Relaxed point defects in Zn3TeSe2 (Cc)

Each is one defect in a periodic cell, named by the atoms that it adds and removes. Nearby atoms may have rearranged, and its site needn't be the most stable one. Unless it was free, the lattice is the bulk crystal's, which may come from another functional.

One Se vacancy (Se15Te8Zn24, charge -3, atomic moments summing to 0.5 μB), loosely relaxed in r2SCAN+rVV10:
47
Lattice="-5.899 6.1391 6.684 -5.899 -6.1391 6.684 8.2769 6.1391 6.679" pbc="T T T"
Zn -0.455 2.927 3.199
Zn -1.157 -1.008 3.381
Zn 1.604 1.758 3.828
Se -2.208 1.074 4.161
Zn 1.594 3.261 6.272
Zn -5.789 -5.121 6.63
Zn -2.325 0.926 6.635
Zn -2.252 -2.952 6.729
Zn -5.714 3.174 6.693
Zn 4.941 4.985 6.715
Zn -5.638 -1.15 6.768
Zn -2.195 5.04 6.813
Te 0.198 1.174 7.452
Se -3.412 2.994 7.535
Se 7.239 5.139 7.543
Se -3.4 -1.021 7.646
Se 3.742 3.028 7.606
Se 0.128 5.098 7.593
Zn -3.459 2.915 10.038
Zn -0.102 5.235 10.038
Zn 0.124 1.074 10.073
Zn 3.708 2.952 10.052
Zn 3.751 7.281 10.128
Zn 0.09 9.108 10.089
Zn -6.932 1.108 10.202
Zn -4.231 -1.649 10.846
Te -1.229 -1.047 10.819
Se 2.495 0.95 10.835
Se -1.088 3.098 10.832
Te -4.568 5.142 10.847
Te 2.452 5.119 10.846
Te -8.029 -1.192 10.86
Se -4.62 0.935 10.924
Se -8.155 3.1 10.927
Se -1.248 7.224 10.879
Se 2.467 9.249 10.885
Zn -1.018 3.176 13.288
Zn -1.115 7.17 13.307
Zn -4.762 1.01 13.374
Zn -4.611 5.025 13.444
Se 1.297 3.026 14.094
Te -2.226 1.039 14.2
Se -2.236 5.122 14.196
Te 1.349 7.16 14.24
Se -5.795 3.047 14.271
Te -9.311 1.05 14.358
Zn -2.239 5.073 16.671

Zn in place of one Se atom (Se15Te8Zn25, charge -1, atomic moments summing to 0.5 μB), relaxed in r2SCAN+rVV10:
48
Lattice="-5.899 6.1391 6.684 -5.899 -6.1391 6.684 8.2769 6.1391 6.679" pbc="T T T"
Zn -0.806 2.558 3.126
Zn 1.435 1.36 3.295
Zn -1.221 -1.115 3.382
Se -2.336 0.931 4.192
Zn 1.084 3.539 4.398
Zn -2.308 1.029 6.654
Zn -5.757 3.182 6.709
Zn -2.211 -2.935 6.768
Zn -5.723 -1.124 6.834
Zn 1.451 3.355 6.751
Zn -2.148 4.991 6.802
Zn 4.895 5.022 6.827
Te 0.159 1.148 7.543
Se -3.436 3.035 7.537
Se -3.409 -0.958 7.582
Se 7.218 5.141 7.578
Se 3.708 3.057 7.657
Se 0.105 5.227 7.692
Zn -3.369 3.044 9.995
Zn -3.582 -0.849 10.084
Zn 0.18 1.16 10.147
Zn 3.687 2.967 10.105
Zn -0.13 5.322 10.145
Zn 0.084 9.089 10.109
Zn -6.941 1.081 10.192
Zn 3.628 7.269 10.164
Se 2.542 0.925 10.826
Te -7.914 -1.276 10.87
Te -1.076 -0.979 10.914
Se -4.622 1.192 10.942
Se -1.076 3.152 10.867
Te -4.654 5.091 10.932
Te 2.401 5.107 10.918
Se -1.346 7.286 10.888
Se 2.452 9.266 10.917
Se -8.192 3.04 10.981
Zn 2.427 0.995 13.263
Zn -1.056 3.188 13.314
Zn -1.175 7.204 13.301
Zn -4.737 1.078 13.402
Zn -4.569 5.056 13.547
Se 1.27 2.998 14.092
Te -9.326 1.027 14.24
Te -2.253 1.071 14.246
Se -2.214 5.143 14.235
Se -5.803 3.086 14.314
Te 1.288 7.188 14.254
Zn -2.182 5.034 16.695
